Relaxed structures from a DFT study of atomic N adsorbed on bare cubic TaN(100), distorted

They can include metastable forms and reference structures, such as a clean host or a free molecule. Learned potentials proposed many of the starting structures, and made any amorphous part.

A slab (N49Ta48), relaxed in r2SCAN+rVV10 with the first 32 atoms held:
97
Lattice="12.4087 0 0 0 12.4087 0 0 0 22" pbc="T T F"
N 0 0 5
N 3.102 0 5
N 6.204 0 5
N 9.306 0 5
Ta 1.551 1.551 5
Ta 4.653 1.551 5
Ta 7.755 1.551 5
Ta 10.858 1.551 5
N 0 3.102 5
N 3.102 3.102 5
N 6.204 3.102 5
N 9.306 3.102 5
Ta 1.551 4.653 5
Ta 4.653 4.653 5
Ta 7.755 4.653 5
Ta 10.858 4.653 5
N 0 6.204 5
N 3.102 6.204 5
N 6.204 6.204 5
N 9.306 6.204 5
Ta 1.551 7.755 5
Ta 4.653 7.755 5
Ta 7.755 7.755 5
Ta 10.858 7.755 5
N 0 9.306 5
N 3.102 9.306 5
N 6.204 9.306 5
N 9.306 9.306 5
Ta 1.551 10.858 5
Ta 4.653 10.858 5
Ta 7.755 10.858 5
Ta 10.858 10.858 5
Ta 9.195 0.081 7.111
N 4.64 1.354 7.106
N 10.901 1.444 7.143
N 7.727 1.739 7.127
N 1.534 1.759 7.08
Ta 9.463 3.076 7.145
Ta 12.252 3.139 7.137
N 1.614 4.469 7.128
N 7.736 4.47 7.137
N 4.591 4.827 7.101
N 10.771 4.83 7.096
Ta 2.895 6.22 7.128
Ta 9.104 6.21 7.146
N 4.609 7.601 7.094
N 10.81 7.571 7.122
N 7.767 7.963 7.13
Ta 9.493 9.303 7.137
N 1.561 10.668 7.098
N 7.827 10.715 7.144
N 4.607 11.053 7.125
N 10.848 11.051 7.091
Ta 0.143 0.03 7.181
Ta 2.939 0.011 7.233
Ta 3.299 3.078 7.166
Ta 6.038 3.097 7.203
Ta 0.073 6.205 7.21
Ta 6.285 6.208 7.204
N 1.561 7.953 7.155
Ta 3.289 9.323 7.154
Ta 6.072 9.338 7.18
Ta 12.276 9.3 7.229
Ta 6.308 12.401 7.23
Ta 1.557 1.457 9.189
Ta 4.709 1.494 9.227
Ta 7.632 1.456 9.229
Ta 4.769 4.738 9.22
Ta 10.965 4.727 9.199
Ta 1.435 4.762 9.219
Ta 7.629 4.763 9.234
Ta 4.774 7.693 9.216
Ta 7.638 7.659 9.231
Ta 10.967 7.698 9.237
Ta 10.958 10.763 9.185
Ta 1.558 10.886 9.188
Ta 4.723 10.948 9.235
Ta 7.617 10.97 9.234
N 9.291 3.133 9.275
Ta 1.417 7.666 9.257
N 9.333 9.303 9.345
N 9.277 12.394 9.344
N 0.015 3.087 9.375
N 3.102 3.13 9.354
N 3.079 6.217 9.404
N 9.288 6.212 9.42
N 3.126 9.292 9.357
N 12.388 0.003 9.466
N 6.22 3.104 9.542
N 6.226 9.327 9.536
N 0.056 9.299 9.619
N 3.099 12.396 9.59
N 6.173 0.013 9.878
Ta 10.807 1.564 9.941
N 6.184 6.219 9.903
N 12.386 6.193 9.909
N 10.72 1.619 11.651

A slab (N49Ta48), relaxed in r2SCAN+rVV10 with the first 32 atoms held:
97
Lattice="12.4087 0 0 0 12.4087 0 0 0 22" pbc="T T F"
N 0 0 5
N 3.102 0 5
N 6.204 0 5
N 9.306 0 5
Ta 1.551 1.551 5
Ta 4.653 1.551 5
Ta 7.755 1.551 5
Ta 10.858 1.551 5
N 0 3.102 5
N 3.102 3.102 5
N 6.204 3.102 5
N 9.306 3.102 5
Ta 1.551 4.653 5
Ta 4.653 4.653 5
Ta 7.755 4.653 5
Ta 10.858 4.653 5
N 0 6.204 5
N 3.102 6.204 5
N 6.204 6.204 5
N 9.306 6.204 5
Ta 1.551 7.755 5
Ta 4.653 7.755 5
Ta 7.755 7.755 5
Ta 10.858 7.755 5
N 0 9.306 5
N 3.102 9.306 5
N 6.204 9.306 5
N 9.306 9.306 5
Ta 1.551 10.858 5
Ta 4.653 10.858 5
Ta 7.755 10.858 5
Ta 10.858 10.858 5
Ta 2.985 0.035 7.141
N 10.833 1.371 7.101
N 1.524 1.714 7.089
N 7.746 1.744 7.054
Ta 3.259 3.103 7.112
Ta 9.489 3.102 7.146
N 1.523 4.491 7.089
N 7.745 4.46 7.054
N 10.833 4.833 7.102
Ta 2.985 6.169 7.141
N 10.825 7.575 7.11
N 1.61 7.924 7.147
N 7.846 7.948 7.11
Ta 3.294 9.306 7.11
N 1.611 10.689 7.146
N 7.844 10.666 7.109
N 10.827 11.04 7.111
Ta 6.353 -0.001 7.225
Ta 9.133 0.008 7.165
N 4.672 1.388 7.176
Ta 12.252 3.102 7.17
N 4.673 4.817 7.175
Ta 0.1 6.225 7.218
Ta 6.353 6.206 7.225
Ta 9.133 6.195 7.165
N 4.652 7.575 7.156
Ta 6.142 9.307 7.213
Ta 9.549 9.308 7.158
Ta 12.305 9.307 7.176
N 4.653 11.038 7.158
Ta 0.102 12.389 7.217
Ta 5.987 3.102 7.283
N 2.831 3.103 9.136
Ta 1.404 1.45 9.207
Ta 7.811 1.423 9.165
Ta 10.975 1.459 9.211
Ta 10.976 4.747 9.212
Ta 1.404 4.758 9.208
Ta 7.814 4.778 9.165
Ta 1.439 7.643 9.246
Ta 10.986 7.672 9.233
Ta 7.663 7.83 9.226
Ta 7.665 10.779 9.226
Ta 10.984 10.941 9.232
Ta 1.439 10.97 9.246
N 6.588 3.101 9.309
N 9.404 3.104 9.337
Ta 4.808 7.864 9.258
N 3.155 9.306 9.343
Ta 4.81 10.746 9.26
N 3.106 0.043 9.391
N 3.106 6.162 9.39
N 9.349 9.306 9.354
Ta 4.689 1.712 9.507
N 12.383 3.103 9.507
Ta 4.69 4.49 9.507
N 9.319 6.277 9.479
N 0.062 9.307 9.539
N 9.319 12.337 9.48
N 6.172 0.053 9.578
N 6.172 6.149 9.578
N 12.403 6.221 9.938
N 6.253 9.305 9.938
N 12.402 12.393 9.933
N 4.654 3.101 10.834

A slab (N49Ta48), relaxed in r2SCAN+rVV10 with the first 32 atoms held:
97
Lattice="12.4087 0 0 0 12.4087 0 0 0 22" pbc="T T F"
N 0 0 5
N 3.102 0 5
N 6.204 0 5
N 9.306 0 5
Ta 1.551 1.551 5
Ta 4.653 1.551 5
Ta 7.755 1.551 5
Ta 10.858 1.551 5
N 0 3.102 5
N 3.102 3.102 5
N 6.204 3.102 5
N 9.306 3.102 5
Ta 1.551 4.653 5
Ta 4.653 4.653 5
Ta 7.755 4.653 5
Ta 10.858 4.653 5
N 0 6.204 5
N 3.102 6.204 5
N 6.204 6.204 5
N 9.306 6.204 5
Ta 1.551 7.755 5
Ta 4.653 7.755 5
Ta 7.755 7.755 5
Ta 10.858 7.755 5
N 0 9.306 5
N 3.102 9.306 5
N 6.204 9.306 5
N 9.306 9.306 5
Ta 1.551 10.858 5
Ta 4.653 10.858 5
Ta 7.755 10.858 5
Ta 10.858 10.858 5
Ta 9.152 -0.001 7.129
N 4.662 1.338 7.106
N 10.84 1.38 7.144
N 1.589 1.71 7.105
N 7.793 1.744 7.13
Ta 3.297 3.057 7.127
Ta 9.478 3.121 7.108
N 1.605 4.457 7.105
N 7.753 4.493 7.109
N 4.601 4.807 7.105
N 10.87 4.838 7.134
Ta 2.894 6.205 7.146
Ta 9.156 6.203 7.133
N 4.599 7.603 7.104
N 10.867 7.571 7.133
N 7.754 7.914 7.108
N 1.604 7.953 7.106
Ta 9.477 9.289 7.108
Ta 3.294 9.355 7.129
N 1.581 10.696 7.104
N 7.79 10.665 7.129
N 10.842 11.029 7.144
N 4.667 11.069 7.104
Ta 0.148 0.001 7.207
Ta 6.359 0.001 7.242
Ta 6.072 3.114 7.237
Ta 12.327 3.097 7.218
Ta 0.152 6.205 7.192
Ta 6.071 9.294 7.238
Ta 12.324 9.31 7.219
Ta 2.927 12.405 7.167
Ta 6.272 6.204 7.281
Ta 7.662 1.503 9.212
Ta 1.434 1.619 9.219
Ta 4.755 1.649 9.211
Ta 10.995 1.673 9.243
Ta 1.447 4.568 9.216
Ta 11.009 4.56 9.235
Ta 1.448 7.838 9.215
Ta 11.007 7.848 9.234
Ta 10.995 10.735 9.243
Ta 1.436 10.79 9.219
Ta 4.75 10.759 9.211
Ta 7.662 10.907 9.212
N 3.087 0.001 9.322
Ta 4.735 4.723 9.295
Ta 7.742 4.729 9.297
N 3.031 6.203 9.332
N 9.412 6.204 9.338
Ta 4.735 7.686 9.294
Ta 7.741 7.681 9.297
N 9.284 0 9.354
N 3.132 3.114 9.385
N 9.335 3.101 9.361
N 3.131 9.293 9.391
N 9.335 9.308 9.361
N 12.376 -0.001 9.54
N 0 6.204 9.547
N 6.129 -0.001 9.632
N 6.275 3.153 9.628
N 6.274 9.257 9.626
N 0.033 3.102 9.919
N 0.033 9.306 9.914
N 5.55 6.205 10.485
N 6.961 6.205 10.502

A slab (N49Ta48), relaxed in r2SCAN+rVV10 with the first 32 atoms held:
97
Lattice="12.4087 0 0 0 12.4087 0 0 0 22" pbc="T T F"
N 0 0 5
N 3.102 0 5
N 6.204 0 5
N 9.306 0 5
Ta 1.551 1.551 5
Ta 4.653 1.551 5
Ta 7.755 1.551 5
Ta 10.858 1.551 5
N 0 3.102 5
N 3.102 3.102 5
N 6.204 3.102 5
N 9.306 3.102 5
Ta 1.551 4.653 5
Ta 4.653 4.653 5
Ta 7.755 4.653 5
Ta 10.858 4.653 5
N 0 6.204 5
N 3.102 6.204 5
N 6.204 6.204 5
N 9.306 6.204 5
Ta 1.551 7.755 5
Ta 4.653 7.755 5
Ta 7.755 7.755 5
Ta 10.858 7.755 5
N 0 9.306 5
N 3.102 9.306 5
N 6.204 9.306 5
N 9.306 9.306 5
Ta 1.551 10.858 5
Ta 4.653 10.858 5
Ta 7.755 10.858 5
Ta 10.858 10.858 5
N 4.637 1.361 7.117
N 10.761 1.4 7.082
N 7.775 1.729 7.063
N 1.497 1.754 7.097
N 1.467 4.452 7.111
N 4.678 4.819 7.105
Ta 9.191 6.119 7.138
N 4.6 7.536 7.108
N 10.878 7.582 7.093
N 1.646 7.927 7.087
N 7.84 7.888 7.079
Ta 9.503 9.313 7.136
N 1.626 10.714 7.105
N 7.786 10.655 7.101
N 4.609 11.047 7.149
N 10.842 11.062 7.132
Ta 9.096 12.376 7.121
Ta 0.139 0.015 7.164
Ta 2.916 0.044 7.153
Ta 3.19 3.099 7.212
Ta 6.051 3.092 7.19
Ta 9.405 3.267 7.166
N 7.662 4.527 7.239
N 10.963 4.873 7.186
Ta 2.927 6.15 7.173
Ta 0.192 6.218 7.188
Ta 6.347 6.216 7.154
Ta 3.32 9.287 7.153
Ta 6.127 9.288 7.184
Ta 12.349 9.32 7.193
Ta 6.306 12.391 7.187
Ta 12.208 3.095 7.276
Ta 7.596 1.361 9.161
Ta 1.594 1.648 9.224
Ta 4.535 1.593 9.22
Ta 10.954 1.591 9.168
N 9.213 2.736 9.241
Ta 4.657 4.527 9.219
Ta 1.715 4.594 9.231
N 9.261 6.502 9.185
Ta 1.423 7.879 9.215
Ta 4.726 7.851 9.222
Ta 7.592 7.891 9.187
Ta 10.951 7.922 9.203
Ta 1.407 10.785 9.228
Ta 7.601 10.759 9.221
Ta 10.956 10.768 9.221
Ta 4.751 10.748 9.261
N 9.25 12.322 9.317
Ta 10.947 4.666 9.436
N 3.143 6.246 9.401
N 6.24 6.178 9.384
N 3.087 9.321 9.422
N 9.306 9.353 9.406
N 3.061 12.37 9.394
N 12.404 0.035 9.505
N 6.246 3.062 9.471
N 12.398 6.2 9.469
N 0.016 3.141 9.623
Ta 8.204 4.606 9.648
N 6.077 12.371 9.607
N 3.129 3.094 9.845
N 0.004 9.329 9.947
N 6.15 9.286 9.959
N 9.578 4.637 10.887

A slab (N49Ta48), relaxed in rev-vdW-DF2 with the first 32 atoms held:
97
Lattice="12.4534 0 0 0 12.4534 0 0 0 22.0792" pbc="T T F"
N 0 0 5.018
N 3.113 0 5.018
N 6.226 0 5.018
N 9.339 0 5.018
Ta 1.557 1.557 5.018
Ta 4.67 1.557 5.018
Ta 7.783 1.557 5.018
Ta 10.897 1.557 5.018
N 0 3.113 5.018
N 3.113 3.113 5.018
N 6.226 3.113 5.018
N 9.339 3.113 5.018
Ta 1.557 4.67 5.018
Ta 4.67 4.67 5.018
Ta 7.783 4.67 5.018
Ta 10.897 4.67 5.018
N 0 6.226 5.018
N 3.113 6.226 5.018
N 6.226 6.226 5.018
N 9.339 6.226 5.018
Ta 1.557 7.783 5.018
Ta 4.67 7.783 5.018
Ta 7.783 7.783 5.018
Ta 10.897 7.783 5.018
N 0 9.339 5.018
N 3.113 9.339 5.018
N 6.226 9.339 5.018
N 9.339 9.339 5.018
Ta 1.557 10.897 5.018
Ta 4.67 10.897 5.018
Ta 7.783 10.897 5.018
Ta 10.897 10.897 5.018
N 4.667 1.361 7.147
N 1.56 1.747 7.122
N 7.781 1.732 7.146
N 4.648 4.84 7.149
N 10.874 4.844 7.134
N 4.661 7.624 7.144
N 1.566 10.715 7.138
N 10.892 11.067 7.136
Ta 0.126 0.027 7.216
Ta 2.957 0.001 7.219
Ta 9.227 0.04 7.162
N 10.914 1.44 7.166
Ta 3.301 3.102 7.178
Ta 6.085 3.105 7.232
Ta 9.504 3.107 7.162
Ta 12.31 3.121 7.176
N 1.609 4.497 7.151
N 7.771 4.496 7.162
Ta 2.952 6.242 7.179
Ta 6.336 6.225 7.249
Ta 9.18 6.224 7.192
N 10.889 7.594 7.167
N 1.565 7.963 7.175
N 7.8 7.959 7.158
Ta 3.281 9.34 7.176
Ta 9.512 9.323 7.163
Ta 6.112 9.357 7.221
N 7.841 10.735 7.167
N 4.646 11.079 7.159
Ta 0.119 6.226 7.266
Ta 12.332 9.333 7.252
Ta 6.351 12.441 7.263
Ta 1.526 1.475 9.236
Ta 10.969 4.683 9.236
Ta 10.984 10.836 9.245
Ta 1.527 10.907 9.239
Ta 7.707 1.486 9.256
Ta 4.719 1.551 9.26
N 9.328 3.139 9.341
Ta 4.752 4.705 9.262
Ta 1.492 4.755 9.252
Ta 7.694 4.756 9.271
Ta 1.467 7.734 9.29
Ta 7.695 7.72 9.272
Ta 4.757 7.77 9.263
Ta 10.976 7.786 9.277
Ta 4.725 10.926 9.269
Ta 7.679 10.96 9.267
N 0.019 3.099 9.434
N 3.127 3.133 9.419
N 3.137 9.328 9.434
N 9.349 9.335 9.409
N 9.32 12.436 9.402
N 12.423 0.006 9.506
N 3.104 6.241 9.476
N 9.33 6.239 9.483
N 3.11 12.44 9.538
N 6.245 3.117 9.594
N 6.242 9.351 9.617
N 6.187 0.008 9.741
N 12.423 6.223 9.748
N 0.042 9.333 9.664
N 6.198 6.238 9.783
Ta 10.856 1.571 9.993
N 10.78 1.626 11.721

A slab (N49Ta48), relaxed in vdW-DF2 with the first 32 atoms held:
97
Lattice="12.7711 0 0 0 12.7711 0 0 0 22.6424" pbc="T T F"
N 0 0 5.146
N 3.193 0 5.146
N 6.385 0 5.146
N 9.578 0 5.146
Ta 1.596 1.596 5.146
Ta 4.789 1.596 5.146
Ta 7.981 1.596 5.146
Ta 11.175 1.596 5.146
N 0 3.193 5.146
N 3.193 3.193 5.146
N 6.385 3.193 5.146
N 9.578 3.193 5.146
Ta 1.596 4.789 5.146
Ta 4.789 4.789 5.146
Ta 7.981 4.789 5.146
Ta 11.175 4.789 5.146
N 0 6.385 5.146
N 3.193 6.385 5.146
N 6.385 6.385 5.146
N 9.578 6.385 5.146
Ta 1.596 7.981 5.146
Ta 4.789 7.981 5.146
Ta 7.981 7.981 5.146
Ta 11.175 7.981 5.146
N 0 9.578 5.146
N 3.193 9.578 5.146
N 6.385 9.578 5.146
N 9.578 9.578 5.146
Ta 1.596 11.175 5.146
Ta 4.789 11.175 5.146
Ta 7.981 11.175 5.146
Ta 11.175 11.175 5.146
Ta 9.541 0.207 7.315
N 4.74 1.398 7.326
N 11.318 1.562 7.32
N 1.593 1.815 7.284
N 10.998 4.867 7.316
N 4.709 4.997 7.321
Ta 2.951 6.383 7.342
Ta 9.348 6.378 7.335
N 4.72 7.824 7.32
N 11.094 7.795 7.334
N 1.616 10.96 7.336
N 11.159 11.412 7.326
Ta 0.166 0.025 7.405
N 7.841 1.739 7.389
Ta 9.63 3.048 7.385
Ta 3.426 3.183 7.398
Ta 6.184 3.2 7.422
Ta 12.688 3.297 7.352
N 1.704 4.6 7.36
N 7.95 4.591 7.378
Ta 0.03 6.354 7.433
N 1.6 8.161 7.388
N 8.028 8.217 7.373
Ta 3.395 9.587 7.367
Ta 6.254 9.607 7.382
Ta 9.788 9.602 7.351
Ta 12.645 9.576 7.443
N 8.077 11.111 7.361
N 4.708 11.344 7.367
Ta 3.005 0.004 7.459
Ta 6.448 6.399 7.451
Ta 6.429 12.761 7.499
Ta 1.578 1.469 9.485
N 9.555 3.203 9.519
Ta 1.45 4.914 9.543
Ta 4.915 4.902 9.533
Ta 7.826 4.926 9.546
Ta 11.315 4.914 9.508
Ta 4.935 7.908 9.524
Ta 7.843 7.863 9.539
Ta 11.298 7.902 9.529
Ta 11.33 11.031 9.488
Ta 1.625 11.188 9.493
Ta 7.831 11.356 9.54
N 9.522 0.021 9.602
Ta 4.879 1.514 9.556
Ta 7.81 1.498 9.566
N 3.188 3.21 9.578
N 12.758 3.185 9.629
N 3.162 6.412 9.648
Ta 1.415 7.856 9.57
N 3.226 9.584 9.573
N 9.659 9.591 9.583
Ta 4.919 11.322 9.573
N 9.544 6.392 9.662
N 12.743 -0.001 9.75
N 6.392 3.211 9.818
N 6.427 9.616 9.766
N 3.19 12.757 9.842
N 0.067 9.553 9.916
N 6.369 0.02 10.319
Ta 11.09 1.623 10.27
N 6.356 6.411 10.252
N 12.749 6.354 10.306
N 10.992 1.691 12.008

A slab (N49Ta48), relaxed in RPBE with the first 32 atoms held:
97
Lattice="12.5552 0 0 0 12.5552 0 0 0 22.2596" pbc="T T F"
N 0 0 5.059
N 3.139 0 5.059
N 6.277 0 5.059
N 9.416 0 5.059
Ta 1.569 1.569 5.059
Ta 4.708 1.569 5.059
Ta 7.846 1.569 5.059
Ta 10.986 1.569 5.059
N 0 3.139 5.059
N 3.139 3.139 5.059
N 6.277 3.139 5.059
N 9.416 3.139 5.059
Ta 1.569 4.708 5.059
Ta 4.708 4.708 5.059
Ta 7.846 4.708 5.059
Ta 10.986 4.708 5.059
N 0 6.277 5.059
N 3.139 6.277 5.059
N 6.277 6.277 5.059
N 9.416 6.277 5.059
Ta 1.569 7.846 5.059
Ta 4.708 7.846 5.059
Ta 7.846 7.846 5.059
Ta 10.986 7.846 5.059
N 0 9.416 5.059
N 3.139 9.416 5.059
N 6.277 9.416 5.059
N 9.416 9.416 5.059
Ta 1.569 10.986 5.059
Ta 4.708 10.986 5.059
Ta 7.846 10.986 5.059
Ta 10.986 10.986 5.059
Ta 9.302 0.056 7.207
N 4.686 1.374 7.197
N 11.01 1.463 7.217
N 7.839 1.749 7.21
N 1.56 1.77 7.173
Ta 9.572 3.128 7.231
Ta 12.409 3.16 7.226
N 1.634 4.531 7.207
N 7.825 4.528 7.221
N 4.661 4.872 7.192
N 10.932 4.881 7.183
Ta 2.96 6.297 7.232
N 4.681 7.7 7.184
N 10.951 7.659 7.211
N 1.583 8.039 7.235
N 7.863 8.037 7.213
Ta 3.316 9.423 7.243
Ta 9.595 9.401 7.228
N 1.576 10.798 7.189
N 7.916 10.829 7.23
N 4.66 11.168 7.213
N 10.975 11.164 7.182
Ta 0.125 0.03 7.263
Ta 2.978 0.005 7.299
Ta 3.333 3.12 7.251
Ta 6.125 3.126 7.279
Ta 0.088 6.283 7.281
Ta 6.363 6.275 7.278
Ta 9.241 6.275 7.25
Ta 6.157 9.444 7.263
Ta 12.433 9.404 7.298
Ta 6.37 12.543 7.29
Ta 1.558 1.472 9.297
Ta 4.769 1.507 9.335
Ta 7.718 1.473 9.331
Ta 1.464 4.816 9.319
Ta 4.817 4.795 9.329
Ta 7.73 4.817 9.341
Ta 11.085 4.771 9.303
Ta 4.821 7.783 9.326
Ta 7.735 7.752 9.339
Ta 11.085 7.799 9.343
Ta 11.088 10.892 9.298
Ta 1.559 11.005 9.296
Ta 4.779 11.078 9.344
Ta 7.703 11.098 9.339
N 9.403 3.173 9.403
Ta 1.445 7.767 9.362
N 0.017 3.131 9.505
N 3.148 3.156 9.472
N 3.167 9.408 9.486
N 9.447 9.411 9.476
N 9.374 12.539 9.471
N 12.531 0.001 9.586
N 3.116 6.29 9.554
N 9.398 6.286 9.565
N 6.284 3.145 9.655
N 0.046 9.405 9.747
N 6.289 9.431 9.654
N 3.127 12.542 9.684
N 6.245 0.011 10
N 6.26 6.291 10.001
N 12.534 6.269 9.984
Ta 10.93 1.585 10.076
N 10.852 1.636 11.807
